Relaxed structures from a DFT study of the fcc Cu(111) / one sheet of graphene / hcp Ru(0001) junction

They can include metastable forms and reference structures, such as a clean host or a free molecule. Learned potentials proposed many of the starting structures, and made any amorphous part.

The stack (C32Cu79Ru65), relaxed in r2SCAN+rVV10 under constraints:
176
Lattice="9.897 0 0 -4.9485 8.571 0 0 0 36" pbc="T T F"
Cu 0 1.428 6.5
Cu 2.474 1.428 6.5
Cu 4.948 1.428 6.5
Cu 7.423 1.428 6.5
Cu -1.237 3.571 6.5
Cu 1.237 3.571 6.5
Cu 3.711 3.571 6.5
Cu 6.186 3.571 6.5
Cu -2.474 5.714 6.5
Cu 0 5.714 6.5
Cu 2.474 5.714 6.5
Cu 4.948 5.714 6.5
Cu -3.711 7.857 6.5
Cu -1.237 7.857 6.5
Cu 1.237 7.857 6.5
Cu 3.711 7.857 6.5
Cu 1.237 0.714 8.58
Cu 3.711 0.714 8.58
Cu 6.186 0.714 8.58
Cu 8.66 0.714 8.58
Cu 0 2.857 8.58
Cu 2.474 2.857 8.58
Cu 4.948 2.857 8.58
Cu 7.423 2.857 8.58
Cu -1.237 5 8.58
Cu 1.237 5 8.58
Cu 3.711 5 8.58
Cu 6.186 5 8.58
Cu -2.474 7.143 8.58
Cu 0 7.143 8.58
Cu 2.474 7.143 8.58
Cu 4.948 7.143 8.58
Cu 2.472 -0.001 10.649
Cu 1.242 2.143 10.642
Cu 8.655 2.142 10.641
Cu 0 4.279 10.648
Cu -1.244 6.421 10.65
Cu 1.244 6.421 10.65
Cu 2.477 8.57 10.648
Cu 4.949 8.563 10.64
Cu 4.948 0.006 10.65
Cu 3.715 2.148 10.66
Cu 6.183 2.148 10.659
Cu 2.482 4.281 10.659
Cu 4.948 4.282 10.688
Cu 7.414 4.282 10.658
Cu 3.715 6.418 10.658
Cu 6.181 6.419 10.657
Cu 0 1.421 12.684
Cu 2.484 1.431 12.716
Cu 7.409 1.429 12.725
Cu -1.251 3.567 12.713
Cu 1.252 3.57 12.727
Cu -0.003 5.705 12.699
Cu -3.712 7.834 12.724
Cu 1.239 7.846 12.698
Cu 3.714 7.836 12.711
Cu -1.237 7.85 12.699
Cu 4.952 1.445 12.754
Cu 3.722 3.579 12.807
Cu 6.166 3.565 12.801
Cu -2.498 5.698 12.75
Cu 2.493 5.69 12.75
Cu 4.957 5.69 12.799
Cu 9.894 0.001 14.745
Cu -1.224 2.124 14.745
Cu 1.224 2.119 14.746
Cu 3.702 2.123 14.806
Cu -0.011 4.273 14.754
Cu 7.431 4.268 14.795
Cu -1.233 6.424 14.755
Cu 1.226 6.413 14.755
Cu 3.711 6.424 14.795
Cu 0.006 8.547 14.755
Cu 2.477 8.548 14.752
Cu -2.469 8.563 14.752
Cu 6.205 2.115 14.867
Cu 2.451 4.264 14.871
Cu -3.709 6.438 14.866
C 3.715 3.565 17.149
C 4.95 4.283 17.078
C 6.19 3.573 17.159
C 4.946 5.711 17.161
C 6.196 2.142 17.284
C 2.474 4.276 17.286
C 6.182 6.431 17.294
C 4.959 1.44 17.426
C 3.729 2.146 17.386
C 7.408 4.294 17.417
C -2.49 5.711 17.447
C 2.484 5.697 17.439
C 3.711 6.407 17.41
C 4.958 0.021 17.746
C 2.502 1.428 17.699
C 7.402 1.461 17.723
C -1.249 3.59 17.712
C 1.28 3.571 17.722
C -3.728 7.818 17.726
C 3.702 7.832 17.709
C 7.427 0.001 17.766
C 1.258 2.146 17.769
C 8.648 2.154 17.775
C 0.004 4.28 17.769
C 0.006 5.71 17.775
C -1.258 6.421 17.752
C 1.255 6.408 17.751
C -1.239 7.852 17.771
C 1.238 7.859 17.774
C -2.476 8.569 17.764
C 4.946 8.55 17.774
C 0.003 1.426 17.854
Ru 2.673 0.785 19.934
Ru -0.761 4.053 19.937
Ru 3.074 8.014 19.937
Ru 5.319 0.126 19.962
Ru 0.011 1.428 20.029
Ru 7.238 2.042 19.968
Ru 4.568 2.762 19.975
Ru 1.88 3.433 19.967
Ru 6.478 4.705 19.97
Ru 3.839 5.387 19.972
Ru 1.177 6.052 19.966
Ru -1.516 6.677 19.965
Ru -4.135 7.379 19.969
Ru 1.162 0.326 22.022
Ru 8.379 0.984 22.023
Ru 5.72 1.651 21.995
Ru 3.061 2.319 22.005
Ru 0.393 2.975 22.023
Ru 7.613 3.623 22.006
Ru 4.961 4.286 21.978
Ru 2.3 4.944 21.995
Ru -0.377 5.6 21.999
Ru -3.036 6.26 21.995
Ru 4.207 6.913 22.006
Ru 1.541 7.578 21.999
Ru -1.13 8.25 21.998
Ru 5.343 0.107 24.12
Ru 2.681 0.771 24.118
Ru 0.012 1.428 24.128
Ru 7.242 2.086 24.125
Ru 4.58 2.747 24.124
Ru 1.916 3.408 24.125
Ru -0.754 4.068 24.117
Ru 6.482 4.725 24.125
Ru 3.819 5.383 24.124
Ru 1.15 6.042 24.12
Ru -1.51 6.705 24.12
Ru -4.173 7.36 24.125
Ru 3.057 8.015 24.117
Ru 1.153 0.329 26.227
Ru 8.385 0.988 26.227
Ru 5.72 1.647 26.227
Ru 3.056 2.307 26.227
Ru 0.391 2.966 26.227
Ru 7.624 3.625 26.227
Ru 4.959 4.285 26.227
Ru 2.294 4.944 26.227
Ru -0.37 5.603 26.227
Ru -3.035 6.263 26.227
Ru 4.198 6.922 26.227
Ru 1.533 7.581 26.227
Ru -1.131 8.241 26.227
Ru 5.34 0.109 28.333
Ru 2.675 0.768 28.333
Ru 0.011 1.428 28.333
Ru 7.243 2.087 28.333
Ru 4.578 2.746 28.333
Ru 1.914 3.406 28.333
Ru -0.751 4.065 28.333
Ru 6.482 4.724 28.333
Ru 3.817 5.384 28.333
Ru 1.153 6.043 28.333
Ru -1.512 6.702 28.333
Ru -4.177 7.361 28.333
Ru 3.056 8.021 28.333

The stack (C32Cu80Ru63), relaxed in r2SCAN+rVV10 under constraints:
175
Lattice="9.897 0 0 -4.9485 8.571 0 0 0 36" pbc="T T F"
Cu 0 1.428 6.5
Cu 2.474 1.428 6.5
Cu 4.948 1.428 6.5
Cu 7.423 1.428 6.5
Cu -1.237 3.571 6.5
Cu 1.237 3.571 6.5
Cu 3.711 3.571 6.5
Cu 6.186 3.571 6.5
Cu -2.474 5.714 6.5
Cu 0 5.714 6.5
Cu 2.474 5.714 6.5
Cu 4.948 5.714 6.5
Cu -3.711 7.857 6.5
Cu -1.237 7.857 6.5
Cu 1.237 7.857 6.5
Cu 3.711 7.857 6.5
Cu 1.237 0.714 8.58
Cu 3.711 0.714 8.58
Cu 6.186 0.714 8.58
Cu 8.66 0.714 8.58
Cu 0 2.857 8.58
Cu 2.474 2.857 8.58
Cu 4.948 2.857 8.58
Cu 7.423 2.857 8.58
Cu -1.237 5 8.58
Cu 1.237 5 8.58
Cu 3.711 5 8.58
Cu 6.186 5 8.58
Cu -2.474 7.143 8.58
Cu 0 7.143 8.58
Cu 2.474 7.143 8.58
Cu 4.948 7.143 8.58
Cu 1.237 2.14 10.656
Cu 3.711 2.14 10.656
Cu 6.186 2.14 10.653
Cu 8.66 2.14 10.655
Cu -2.473 4.282 10.654
Cu 0.001 4.282 10.656
Cu 2.474 4.282 10.657
Cu 4.948 4.282 10.654
Cu -1.237 6.425 10.652
Cu 1.238 6.425 10.654
Cu 3.711 6.425 10.655
Cu 6.185 6.425 10.654
Cu -2.475 8.569 10.654
Cu 0 8.568 10.653
Cu 2.474 8.568 10.654
Cu 4.948 8.569 10.655
Cu -0.001 1.421 12.732
Cu 2.474 1.421 12.731
Cu 4.949 1.42 12.726
Cu 7.422 1.42 12.727
Cu -1.235 3.563 12.733
Cu 1.236 3.562 12.735
Cu 3.711 3.564 12.733
Cu 6.187 3.564 12.724
Cu -2.474 5.707 12.723
Cu 0 5.707 12.725
Cu 2.476 5.706 12.73
Cu 4.947 5.704 12.731
Cu -3.712 7.849 12.727
Cu -1.237 7.848 12.725
Cu 1.237 7.849 12.727
Cu 3.711 7.849 12.726
Cu 1.237 0.71 14.796
Cu 3.714 0.713 14.791
Cu 6.186 0.714 14.798
Cu 8.656 0.709 14.792
Cu -0.001 2.854 14.812
Cu 2.476 2.856 14.799
Cu 4.954 2.855 14.788
Cu 7.422 2.855 14.793
Cu -1.238 5.002 14.791
Cu 1.235 5.003 14.787
Cu 3.71 4.998 14.81
Cu 6.19 4.999 14.791
Cu -2.474 7.143 14.794
Cu -0.002 7.145 14.795
Cu 2.471 7.143 14.794
Cu 4.947 7.14 14.791
C 0.021 1.435 17.84
C 0.019 2.845 17.825
C 3.697 3.595 17.85
C 1.243 0.731 17.917
C 2.476 1.455 17.932
C 2.474 2.873 17.868
C -1.218 3.553 17.935
C 1.24 3.565 17.871
C 1.237 4.985 17.941
C 3.694 5.001 17.858
C 2.465 5.709 17.932
C 3.711 0.744 17.972
C 6.184 0.728 18.008
C 8.677 0.717 17.957
C 7.432 1.433 17.989
C 4.944 1.451 17.974
C 4.937 2.886 17.952
C 7.439 2.857 17.983
C 6.179 3.582 17.982
C -1.226 4.989 17.956
C 6.185 5.007 17.96
C -2.472 5.712 17.987
C -0.002 5.7 17.966
C 4.936 5.721 17.951
C -0.009 7.149 17.983
C 2.459 7.139 17.988
C 4.943 7.141 17.966
C -2.475 7.153 17.974
C -3.703 7.868 17.979
C -1.234 7.867 17.989
C 1.231 7.858 17.984
C 3.712 7.865 17.979
Ru 0.066 4.929 20.106
Ru 8.83 0.232 20.187
Ru 6.184 0.868 20.23
Ru 3.53 1.431 20.168
Ru 8.018 2.883 20.188
Ru 5.461 3.486 20.174
Ru -2.566 5.495 20.219
Ru 4.706 6.159 20.178
Ru 2.081 6.838 20.202
Ru -0.644 7.47 20.201
Ru -3.35 8.113 20.188
Ru 4.673 0.419 22.238
Ru 1.974 1.137 22.182
Ru -0.617 1.788 22.181
Ru 6.556 2.404 22.242
Ru 3.859 3.083 22.183
Ru 1.265 3.719 22.189
Ru -1.405 4.386 22.212
Ru 5.791 5.042 22.214
Ru 3.158 5.65 22.18
Ru 0.515 6.353 22.213
Ru -2.177 7.022 22.233
Ru 5.055 7.723 22.214
Ru 2.388 8.356 22.235
Ru 8.867 0.225 24.321
Ru 6.195 0.871 24.329
Ru 3.521 1.54 24.321
Ru 0.865 2.198 24.301
Ru 8.107 2.847 24.316
Ru 5.414 3.51 24.323
Ru 2.766 4.161 24.302
Ru 0.116 4.823 24.313
Ru -2.563 5.481 24.316
Ru 4.663 6.15 24.312
Ru 2.017 6.794 24.324
Ru -0.652 7.454 24.318
Ru -3.321 8.137 24.319
Ru 4.671 0.432 26.419
Ru 2.007 1.091 26.419
Ru -0.658 1.751 26.419
Ru 6.575 2.41 26.419
Ru 3.91 3.069 26.419
Ru 1.245 3.729 26.419
Ru -1.419 4.388 26.419
Ru 5.813 5.047 26.419
Ru 3.149 5.707 26.419
Ru 0.484 6.366 26.419
Ru -2.18 7.025 26.419
Ru 5.052 7.685 26.419
Ru 2.387 8.344 26.419
Ru 8.858 0.212 28.524
Ru 6.194 0.872 28.524
Ru 3.529 1.531 28.524
Ru 0.865 2.19 28.524
Ru 8.097 2.85 28.524
Ru 5.433 3.509 28.524
Ru 2.768 4.168 28.524
Ru 0.103 4.828 28.524
Ru -2.561 5.487 28.524
Ru 4.671 6.146 28.524
Ru 2.007 6.806 28.524
Ru -0.658 7.465 28.524
Ru -3.322 8.124 28.524

One of the parted halves (Cu80), relaxed in r2SCAN+rVV10 with the first 32 atoms held:
80
Lattice="9.897 0 0 -4.9485 8.571 0 0 0 36" pbc="T T F"
Cu 0 1.428 6.5
Cu 2.474 1.428 6.5
Cu 4.948 1.428 6.5
Cu 7.423 1.428 6.5
Cu -1.237 3.571 6.5
Cu 1.237 3.571 6.5
Cu 3.711 3.571 6.5
Cu 6.186 3.571 6.5
Cu -2.474 5.714 6.5
Cu 0 5.714 6.5
Cu 2.474 5.714 6.5
Cu 4.948 5.714 6.5
Cu -3.711 7.857 6.5
Cu -1.237 7.857 6.5
Cu 1.237 7.857 6.5
Cu 3.711 7.857 6.5
Cu 1.237 0.714 8.58
Cu 3.711 0.714 8.58
Cu 6.186 0.714 8.58
Cu 8.66 0.714 8.58
Cu 0 2.857 8.58
Cu 2.474 2.857 8.58
Cu 4.948 2.857 8.58
Cu 7.423 2.857 8.58
Cu -1.237 5 8.58
Cu 1.237 5 8.58
Cu 3.711 5 8.58
Cu 6.186 5 8.58
Cu -2.474 7.143 8.58
Cu 0 7.143 8.58
Cu 2.474 7.143 8.58
Cu 4.948 7.143 8.58
Cu 1.237 2.139 10.655
Cu 3.712 2.139 10.655
Cu 6.186 2.139 10.655
Cu 8.66 2.139 10.655
Cu 0.001 4.282 10.655
Cu 2.475 4.282 10.655
Cu 4.949 4.282 10.655
Cu 7.423 4.282 10.655
Cu -1.237 6.425 10.655
Cu 1.238 6.424 10.655
Cu 3.712 6.425 10.654
Cu 6.186 6.425 10.655
Cu -2.474 8.568 10.655
Cu 0 8.567 10.655
Cu 2.475 8.568 10.654
Cu 4.949 8.568 10.654
Cu 0 1.422 12.73
Cu 2.474 1.422 12.73
Cu 4.948 1.422 12.73
Cu 7.423 1.422 12.729
Cu -1.237 3.564 12.729
Cu 1.238 3.564 12.73
Cu 3.712 3.565 12.73
Cu 6.186 3.564 12.73
Cu -2.474 5.707 12.73
Cu 0 5.707 12.73
Cu 2.474 5.707 12.73
Cu 4.948 5.707 12.73
Cu -1.237 7.85 12.73
Cu 1.237 7.85 12.729
Cu 3.712 7.85 12.729
Cu -3.711 7.85 12.729
Cu 1.238 0.717 14.798
Cu 3.711 0.717 14.798
Cu 6.186 0.717 14.796
Cu 8.66 0.717 14.796
Cu 0.001 2.86 14.797
Cu 2.475 2.86 14.799
Cu 4.947 2.86 14.797
Cu 7.422 2.86 14.797
Cu -1.238 5.002 14.796
Cu 1.237 5.003 14.798
Cu 3.71 5.002 14.799
Cu 6.184 5.002 14.798
Cu -2.476 7.145 14.797
Cu -0.001 7.145 14.796
Cu 2.474 7.145 14.796
Cu 4.948 7.146 14.796

One of the parted halves (C32Ru65), relaxed in r2SCAN+rVV10 with the first 26 atoms held:
97
Lattice="9.897 0 0 -4.9485 8.571 0 0 0 36" pbc="T T F"
Ru 4.003 0.45 26.413
Ru 1.339 1.109 26.413
Ru 8.571 1.769 26.413
Ru 5.907 2.428 26.413
Ru 3.242 3.087 26.413
Ru 0.578 3.747 26.413
Ru -2.087 4.406 26.413
Ru 5.145 5.065 26.413
Ru 2.481 5.724 26.413
Ru -0.184 6.384 26.413
Ru -2.848 7.043 26.413
Ru 4.384 7.702 26.413
Ru 1.72 8.362 26.413
Ru 8.191 0.23 28.518
Ru 5.526 0.89 28.518
Ru 2.861 1.549 28.518
Ru 0.197 2.208 28.518
Ru 7.429 2.867 28.518
Ru 4.765 3.527 28.518
Ru 2.1 4.186 28.518
Ru -0.564 4.845 28.518
Ru 6.668 5.505 28.518
Ru 4.003 6.164 28.518
Ru 1.339 6.823 28.518
Ru -1.326 7.483 28.518
Ru -3.99 8.142 28.518
C -2.481 8.545 17.311
C 1.233 0.68 17.434
C 3.696 0.69 17.422
C -2.475 7.122 17.414
C 1.229 2.097 17.61
C 3.68 2.102 17.642
C -3.699 6.411 17.597
C -1.243 6.43 17.614
C 4.966 8.531 17.64
C -0.025 8.557 17.59
C 2.454 2.809 17.686
C -0.019 7.14 17.66
C 4.967 7.116 17.677
C 6.149 0.69 17.882
C 8.672 0.67 17.892
C 6.163 2.109 17.937
C 8.665 2.11 17.936
C 0.006 2.808 17.885
C 4.915 2.824 17.89
C 2.455 4.24 17.944
C -0.013 4.265 17.95
C 7.417 4.277 17.924
C -1.237 5.002 17.875
C 6.195 4.998 17.872
C 1.217 6.426 17.934
C 3.73 6.403 17.945
C 7.416 2.833 17.985
C 4.942 4.254 17.951
C 1.227 4.978 17.964
C 3.704 4.971 17.968
C 2.469 7.119 17.968
C 2.472 8.549 17.957
Ru 8.21 0.241 20.113
Ru 5.55 0.865 20.145
Ru 0.207 2.23 20.149
Ru 4.772 3.507 20.112
Ru -0.586 4.843 20.111
Ru 6.642 5.495 20.146
Ru 2.884 1.55 20.166
Ru 7.429 2.865 20.19
Ru 2.134 4.18 20.169
Ru 3.987 6.192 20.172
Ru 1.322 6.787 20.164
Ru -1.329 7.465 20.172
Ru -3.999 8.153 20.17
Ru 4.005 0.447 22.169
Ru 1.345 1.107 22.17
Ru 8.582 1.76 22.187
Ru 5.898 2.422 22.187
Ru 3.25 3.081 22.196
Ru 0.582 3.744 22.191
Ru -2.085 4.417 22.185
Ru 5.146 5.068 22.192
Ru 2.483 5.723 22.208
Ru -0.189 6.377 22.194
Ru -2.848 7.044 22.17
Ru 4.386 7.709 22.194
Ru 1.717 8.356 22.19
Ru 8.188 0.231 24.304
Ru 5.527 0.89 24.309
Ru 2.863 1.546 24.311
Ru 0.198 2.205 24.308
Ru 7.431 2.867 24.311
Ru 4.77 3.528 24.305
Ru 2.099 4.183 24.314
Ru -0.563 4.839 24.305
Ru 6.671 5.504 24.309
Ru 4.007 6.161 24.314
Ru 1.34 6.825 24.313
Ru -1.325 7.483 24.311
Ru -3.987 8.142 24.311

One of the parted halves (C32Cu80), relaxed in r2SCAN+rVV10 with the first 32 atoms held:
112
Lattice="9.897 0 0 -4.9485 8.571 0 0 0 36" pbc="T T F"
Cu 0 1.428 6.5
Cu 2.474 1.428 6.5
Cu 4.948 1.428 6.5
Cu 7.423 1.428 6.5
Cu -1.237 3.571 6.5
Cu 1.237 3.571 6.5
Cu 3.711 3.571 6.5
Cu 6.186 3.571 6.5
Cu -2.474 5.714 6.5
Cu 0 5.714 6.5
Cu 2.474 5.714 6.5
Cu 4.948 5.714 6.5
Cu -3.711 7.857 6.5
Cu -1.237 7.857 6.5
Cu 1.237 7.857 6.5
Cu 3.711 7.857 6.5
Cu 1.237 0.714 8.58
Cu 3.711 0.714 8.58
Cu 6.186 0.714 8.58
Cu 8.66 0.714 8.58
Cu 0 2.857 8.58
Cu 2.474 2.857 8.58
Cu 4.948 2.857 8.58
Cu 7.423 2.857 8.58
Cu -1.237 5 8.58
Cu 1.237 5 8.58
Cu 3.711 5 8.58
Cu 6.186 5 8.58
Cu -2.474 7.143 8.58
Cu 0 7.143 8.58
Cu 2.474 7.143 8.58
Cu 4.948 7.143 8.58
Cu 1.235 2.141 10.654
Cu 3.709 2.141 10.654
Cu 6.184 2.141 10.654
Cu 8.658 2.141 10.654
Cu -0.002 4.284 10.654
Cu 2.472 4.284 10.654
Cu 4.946 4.284 10.654
Cu 7.421 4.284 10.654
Cu -1.239 6.427 10.654
Cu 1.235 6.427 10.654
Cu 3.709 6.427 10.654
Cu 6.184 6.427 10.654
Cu -2.476 8.569 10.654
Cu -0.002 8.569 10.654
Cu 2.472 8.569 10.654
Cu 4.946 8.569 10.654
Cu -0.004 1.424 12.728
Cu 2.47 1.424 12.728
Cu 4.944 1.424 12.728
Cu 7.419 1.424 12.728
Cu -1.241 3.567 12.728
Cu 1.233 3.567 12.728
Cu 3.707 3.567 12.728
Cu 6.182 3.567 12.728
Cu -2.478 5.71 12.728
Cu -0.004 5.71 12.728
Cu 2.47 5.71 12.728
Cu 4.944 5.71 12.728
Cu -3.715 7.852 12.728
Cu -1.241 7.852 12.728
Cu 1.233 7.852 12.728
Cu 3.707 7.852 12.728
Cu 1.23 0.722 14.793
Cu 3.704 0.722 14.793
Cu 6.179 0.722 14.793
Cu 8.653 0.722 14.793
Cu -0.007 2.865 14.793
Cu 2.467 2.865 14.793
Cu 4.941 2.865 14.793
Cu 7.416 2.865 14.793
Cu -1.244 5.007 14.793
Cu 1.23 5.007 14.793
Cu 3.704 5.007 14.793
Cu 6.179 5.007 14.793
Cu -2.481 7.15 14.793
Cu -0.007 7.15 14.793
Cu 2.467 7.15 14.793
Cu 4.941 7.15 14.793
C 2.216 0.175 18.131
C 4.691 0.175 18.132
C 7.165 0.175 18.132
C 9.639 0.175 18.132
C 0.979 0.889 18.131
C 3.454 0.889 18.131
C 5.928 0.889 18.131
C 8.402 0.889 18.131
C 0.979 2.318 18.132
C 3.454 2.318 18.132
C 5.928 2.318 18.132
C 8.402 2.318 18.132
C -0.258 3.032 18.131
C 2.217 3.032 18.131
C 4.691 3.032 18.131
C 7.165 3.032 18.131
C -0.258 4.461 18.132
C 2.216 4.461 18.132
C 4.691 4.461 18.132
C 7.165 4.461 18.132
C -1.495 5.175 18.131
C 0.979 5.175 18.131
C 3.454 5.175 18.131
C 5.928 5.175 18.131
C -1.495 6.603 18.132
C 0.979 6.603 18.132
C 3.454 6.603 18.132
C 5.928 6.603 18.132
C -2.732 7.317 18.131
C -0.258 7.317 18.131
C 2.217 7.317 18.131
C 4.691 7.317 18.131

One of the parted halves (Ru65), relaxed in r2SCAN+rVV10 with the first 26 atoms held:
65
Lattice="9.897 0 0 -4.9485 8.571 0 0 0 36" pbc="T T F"
Ru 4.003 0.45 26.413
Ru 1.339 1.109 26.413
Ru 8.571 1.769 26.413
Ru 5.907 2.428 26.413
Ru 3.242 3.087 26.413
Ru 0.578 3.747 26.413
Ru -2.087 4.406 26.413
Ru 5.145 5.065 26.413
Ru 2.481 5.724 26.413
Ru -0.184 6.384 26.413
Ru -2.848 7.043 26.413
Ru 4.384 7.702 26.413
Ru 1.72 8.362 26.413
Ru 8.191 0.23 28.518
Ru 5.526 0.89 28.518
Ru 2.861 1.549 28.518
Ru 0.197 2.208 28.518
Ru 7.429 2.867 28.518
Ru 4.765 3.527 28.518
Ru 2.1 4.186 28.518
Ru -0.564 4.845 28.518
Ru 6.668 5.505 28.518
Ru 4.003 6.164 28.518
Ru 1.339 6.823 28.518
Ru -1.326 7.483 28.518
Ru -3.99 8.142 28.518
Ru 8.19 0.232 20.159
Ru 5.528 0.887 20.159
Ru 2.862 1.549 20.159
Ru 0.201 2.206 20.159
Ru 7.428 2.865 20.159
Ru 4.766 3.526 20.16
Ru 2.099 4.185 20.159
Ru -0.563 4.845 20.159
Ru 6.67 5.504 20.159
Ru 4.006 6.163 20.159
Ru 1.34 6.821 20.16
Ru -1.325 7.482 20.159
Ru -3.991 8.139 20.16
Ru 4.003 0.45 22.182
Ru 1.339 1.109 22.181
Ru 8.572 1.769 22.181
Ru 5.907 2.427 22.18
Ru 3.243 3.087 22.181
Ru 0.578 3.746 22.181
Ru -2.086 4.405 22.182
Ru 5.146 5.065 22.181
Ru 2.482 5.725 22.181
Ru -0.183 6.383 22.18
Ru -2.848 7.043 22.181
Ru 4.384 7.702 22.181
Ru 1.719 8.361 22.181
Ru 8.193 0.231 24.305
Ru 5.529 0.89 24.305
Ru 2.864 1.549 24.305
Ru 0.2 2.208 24.305
Ru 7.432 2.867 24.305
Ru 4.767 3.527 24.305
Ru 2.103 4.186 24.304
Ru -0.562 4.846 24.305
Ru 6.671 5.505 24.305
Ru 4.006 6.164 24.305
Ru 1.341 6.824 24.305
Ru -1.323 7.483 24.305
Ru -3.988 8.142 24.305
